Relaxed surfaces of TiZrTe3 (P-31c)

Miller indices refer to the conventional cell with roughly a = 6.8 Å, c = 13.3 Å. A slab's termination, or an adsorbate's site, needn't be the most stable one. Unless it was free, the lattice is the bulk crystal's, which may come from another functional.

A (11-24) slab with H added as an adsorbate (1 H, 48 Te, 16 Ti and 16 Zr atoms, net moment 0.3 μB), relaxed in RPBE with the first 40 atoms held:
81
Lattice="12.0491 0 0 0 19.2091 0 0 0 23.2493" pbc="T T F"
Te 10.136 7.194 6.232
Te 1.913 16.799 6.232
Te 1.934 7.069 6.333
Te 5.916 7.193 6.274
Te 10.115 16.674 6.333
Te 6.133 16.798 6.274
Te 1.926 3.166 6.527
Te 10.123 12.771 6.527
Te 10.026 3.283 6.941
Te 2.023 12.887 6.941
Ti 1.998 0.331 7.034
Te 6.071 3.128 6.965
Ti 10.051 9.936 7.034
Te 5.978 12.732 6.965
Zr 4.011 5.212 7.079
Ti 0.008 5.257 7.14
Zr 7.961 5.326 7.081
Zr 8.038 14.817 7.079
Zr 4.088 14.93 7.081
Ti 12.041 14.862 7.14
Te 8.032 0.014 8.55
Te 4.017 9.619 8.55
Te 4.161 0.035 8.645
Te 7.888 9.639 8.645
Te 11.943 0.146 8.722
Te 0.107 9.75 8.722
Ti 8.042 2.857 8.962
Ti 4.007 12.461 8.962
Ti 5.947 7.659 9.224
Zr 10.093 7.712 9.208
Zr 1.957 17.317 9.208
Ti 6.102 17.263 9.224
Zr 1.996 7.594 9.311
Zr 10.053 17.198 9.311
Te 4.082 5.526 9.827
Te 12.006 5.495 9.803
Te 8 5.613 9.847
Te 0.043 15.1 9.803
Te 7.968 15.13 9.827
Te 4.049 15.218 9.847
Te 1.973 2.466 10.9
Te 10.103 2.546 10.922
Te 5.985 2.586 10.945
Te 10.092 12.064 10.906
Te 1.953 12.167 10.916
Te 6.068 12.156 10.957
Zr 8.016 0.477 11.44
Zr 3.997 10.066 11.419
Zr 4.072 0.381 11.543
Ti 11.966 0.41 11.528
Zr 8.019 9.935 11.52
Ti 0.103 10.026 11.522
Ti 2.015 5.22 11.791
Ti 10.021 14.82 11.812
Te 5.923 7.936 12.024
Te 6.113 17.536 12.043
Te 10.212 8.042 12.128
Te 1.882 17.652 12.112
Te 2.001 8.055 12.206
Te 10.041 17.666 12.203
H 4.075 12.82 12.781
Ti 6.066 2.863 13.607
Ti 5.669 12.592 13.603
Zr 1.923 2.769 13.665
Zr 10.019 2.889 13.667
Ti 8.021 7.85 13.716
Zr 10.169 12.345 13.671
Zr 2.316 12.649 13.663
Te 3.998 4.81 13.807
Te 0.04 4.966 13.782
Te 8.029 14.35 13.785
Te 12.023 14.561 13.769
Ti 4.025 17.407 13.775
Te 7.962 4.966 14.186
Te 7.959 1.022 14.417
Te 4.084 10.518 14.447
Te 0.262 10.615 14.438
Te 4.121 0.935 14.52
Te 11.931 0.903 14.472
Te 7.864 10.588 14.47
Te 4.119 14.73 14.782

A (11-24) slab with H added as an adsorbate (1 H, 48 Te, 16 Ti and 16 Zr atoms, net moment 1.4 μB), relaxed in RPBE with the first 40 atoms held:
81
Lattice="12.0491 0 0 0 19.2091 0 0 0 23.2493" pbc="T T F"
Te 10.136 7.194 6.232
Te 1.913 16.799 6.232
Te 1.934 7.069 6.333
Te 5.916 7.193 6.274
Te 10.115 16.674 6.333
Te 6.133 16.798 6.274
Te 1.926 3.166 6.527
Te 10.123 12.771 6.527
Te 10.026 3.283 6.941
Te 2.023 12.887 6.941
Ti 1.998 0.331 7.034
Te 6.071 3.128 6.965
Ti 10.051 9.936 7.034
Te 5.978 12.732 6.965
Zr 4.011 5.212 7.079
Ti 0.008 5.257 7.14
Zr 7.961 5.326 7.081
Zr 8.038 14.817 7.079
Zr 4.088 14.93 7.081
Ti 12.041 14.862 7.14
Te 8.032 0.014 8.55
Te 4.017 9.619 8.55
Te 4.161 0.035 8.645
Te 7.888 9.639 8.645
Te 11.943 0.146 8.722
Te 0.107 9.75 8.722
Ti 8.042 2.857 8.962
Ti 4.007 12.461 8.962
Ti 5.947 7.659 9.224
Zr 10.093 7.712 9.208
Zr 1.957 17.317 9.208
Ti 6.102 17.263 9.224
Zr 1.996 7.594 9.311
Zr 10.053 17.198 9.311
Te 4.082 5.526 9.827
Te 12.006 5.495 9.803
Te 8 5.613 9.847
Te 0.043 15.1 9.803
Te 7.968 15.13 9.827
Te 4.049 15.218 9.847
Te 1.979 2.464 10.89
Te 10.108 2.542 10.916
Te 5.98 2.591 10.932
Te 1.943 12.144 10.915
Te 10.074 12.06 10.899
Te 6.069 12.173 10.935
Zr 8.009 0.482 11.441
Zr 4.029 10.076 11.436
Zr 4.083 0.37 11.525
Ti 11.975 0.41 11.531
Ti 0.079 10.014 11.527
Zr 7.982 9.963 11.542
Ti 2.016 5.219 11.783
Ti 10.031 14.815 11.795
Te 5.923 7.923 12.027
Te 10.184 8.033 12.105
Te 6.122 17.538 12.056
Te 1.893 17.658 12.126
Te 2.006 8.057 12.2
Te 10.042 17.664 12.202
Ti 6.021 2.834 13.593
Ti 6.017 12.402 13.594
Zr 1.946 2.776 13.653
Zr 10.043 2.88 13.661
Ti 8.024 7.739 13.719
Zr 10.114 12.342 13.666
Zr 2.006 12.439 13.662
Te 4.007 4.829 13.786
Te 0.044 4.97 13.781
Te 8.049 14.381 13.811
Te 12.004 14.536 13.785
Ti 4.019 17.292 13.8
Te 4.101 14.483 14.075
Te 7.948 4.916 14.239
Te 7.959 1.033 14.408
Te 4.091 10.595 14.415
Te 4.113 0.923 14.463
Te 11.948 0.905 14.468
Te 0.098 10.464 14.476
Te 7.942 10.473 14.521
H 4.014 17.4 15.516

A (11-24) slab with H added as an adsorbate (1 H, 48 Te, 16 Ti and 16 Zr atoms, net moment 0.6 μB), relaxed in RPBE with the first 40 atoms held:
81
Lattice="12.0491 0 0 0 19.2091 0 0 0 23.2493" pbc="T T F"
Te 10.136 7.194 6.232
Te 1.913 16.799 6.232
Te 1.934 7.069 6.333
Te 5.916 7.193 6.274
Te 10.115 16.674 6.333
Te 6.133 16.798 6.274
Te 1.926 3.166 6.527
Te 10.123 12.771 6.527
Te 10.026 3.283 6.941
Te 2.023 12.887 6.941
Ti 1.998 0.331 7.034
Te 6.071 3.128 6.965
Ti 10.051 9.936 7.034
Te 5.978 12.732 6.965
Zr 4.011 5.212 7.079
Ti 0.008 5.257 7.14
Zr 7.961 5.326 7.081
Zr 8.038 14.817 7.079
Zr 4.088 14.93 7.081
Ti 12.041 14.862 7.14
Te 8.032 0.014 8.55
Te 4.017 9.619 8.55
Te 4.161 0.035 8.645
Te 7.888 9.639 8.645
Te 11.943 0.146 8.722
Te 0.107 9.75 8.722
Ti 8.042 2.857 8.962
Ti 4.007 12.461 8.962
Ti 5.947 7.659 9.224
Zr 10.093 7.712 9.208
Zr 1.957 17.317 9.208
Ti 6.102 17.263 9.224
Zr 1.996 7.594 9.311
Zr 10.053 17.198 9.311
Te 4.082 5.526 9.827
Te 12.006 5.495 9.803
Te 8 5.613 9.847
Te 0.043 15.1 9.803
Te 7.968 15.13 9.827
Te 4.049 15.218 9.847
Te 5.951 2.749 10.812
Te 2.003 2.421 10.91
Te 10.046 2.47 10.949
Te 1.947 12.138 10.929
Te 10.076 12.056 10.907
Te 6.071 12.167 10.957
Zr 4.031 10.066 11.444
Ti 11.974 0.387 11.526
Zr 7.763 0.531 11.541
Zr 7.989 9.948 11.541
Ti 0.079 10.001 11.528
Zr 4.286 0.449 11.61
Ti 2.027 5.183 11.797
Ti 10.031 14.831 11.793
Te 5.923 7.914 12.027
Te 6.114 17.37 12.043
Te 10.191 8.018 12.108
Te 1.941 17.721 12.077
Te 2.008 8.034 12.202
Te 9.999 17.704 12.178
H 6.029 0.854 12.64
Ti 5.97 2.59 13.519
Ti 6.038 12.371 13.623
Zr 1.976 2.668 13.676
Zr 10.01 2.846 13.681
Ti 8.027 7.673 13.71
Zr 10.105 12.332 13.671
Zr 2.009 12.442 13.679
Ti 4.027 17.242 13.749
Te 4.033 4.7 13.779
Te 0.091 4.876 13.838
Te 8.045 14.368 13.818
Te 12.002 14.534 13.789
Te 7.924 4.862 14.176
Te 4.111 14.443 14.311
Te 4.088 10.576 14.418
Te 11.936 0.852 14.464
Te 8.015 0.981 14.539
Te 7.953 10.435 14.52
Te 0.104 10.466 14.479
Te 4.053 0.747 14.63

A (11-24) slab (48 Te, 16 Ti and 16 Zr atoms, net moment 0.1 μB), relaxed in RPBE with the first 40 atoms held:
80
Lattice="12.0491 0 0 0 19.2091 0 0 0 23.2493" pbc="T T F"
Te 10.136 7.194 6.232
Te 1.913 16.799 6.232
Te 1.934 7.069 6.333
Te 5.916 7.193 6.274
Te 10.115 16.674 6.333
Te 6.133 16.798 6.274
Te 1.926 3.166 6.527
Te 10.123 12.771 6.527
Te 10.026 3.283 6.941
Te 2.023 12.887 6.941
Ti 1.998 0.331 7.034
Te 6.071 3.128 6.965
Ti 10.051 9.936 7.034
Te 5.978 12.732 6.965
Zr 4.011 5.212 7.079
Ti 0.008 5.257 7.14
Zr 7.961 5.326 7.081
Zr 8.038 14.817 7.079
Zr 4.088 14.93 7.081
Ti 12.041 14.862 7.14
Te 8.032 0.014 8.55
Te 4.017 9.619 8.55
Te 4.161 0.035 8.645
Te 7.888 9.639 8.645
Te 11.943 0.146 8.722
Te 0.107 9.75 8.722
Ti 8.042 2.857 8.962
Ti 4.007 12.461 8.962
Ti 5.947 7.659 9.224
Zr 10.093 7.712 9.208
Zr 1.957 17.317 9.208
Ti 6.102 17.263 9.224
Zr 1.996 7.594 9.311
Zr 10.053 17.198 9.311
Te 4.082 5.526 9.827
Te 12.006 5.495 9.803
Te 8 5.613 9.847
Te 0.043 15.1 9.803
Te 7.968 15.13 9.827
Te 4.049 15.218 9.847
Te 1.974 2.459 10.902
Te 10.106 2.545 10.922
Te 5.98 2.573 10.946
Te 10.075 12.066 10.898
Te 1.943 12.154 10.924
Te 6.071 12.176 10.947
Zr 8.023 0.475 11.44
Zr 4.025 10.084 11.442
Zr 4.063 0.362 11.542
Ti 11.97 0.411 11.529
Ti 0.078 10.017 11.529
Zr 7.996 9.966 11.546
Ti 2.018 5.212 11.79
Ti 10.032 14.816 11.787
Te 5.922 7.93 12.027
Te 6.125 17.535 12.029
Te 10.192 8.03 12.108
Te 1.867 17.64 12.107
Te 2.007 8.056 12.201
Te 10.041 17.659 12.202
Ti 6.032 2.812 13.608
Ti 6.024 12.418 13.61
Zr 1.936 2.747 13.669
Zr 10.037 2.861 13.669
Ti 8.024 7.743 13.714
Zr 10.111 12.361 13.663
Zr 2.02 12.473 13.675
Ti 4.025 17.333 13.727
Te 4.002 4.789 13.807
Te 0.047 4.945 13.786
Te 8.044 14.399 13.797
Te 12.007 14.554 13.776
Te 7.951 4.909 14.211
Te 4.103 14.507 14.275
Te 7.96 1.005 14.417
Te 4.092 10.608 14.414
Te 4.11 0.876 14.518
Te 11.941 0.879 14.476
Te 0.112 10.496 14.473
Te 7.945 10.486 14.515
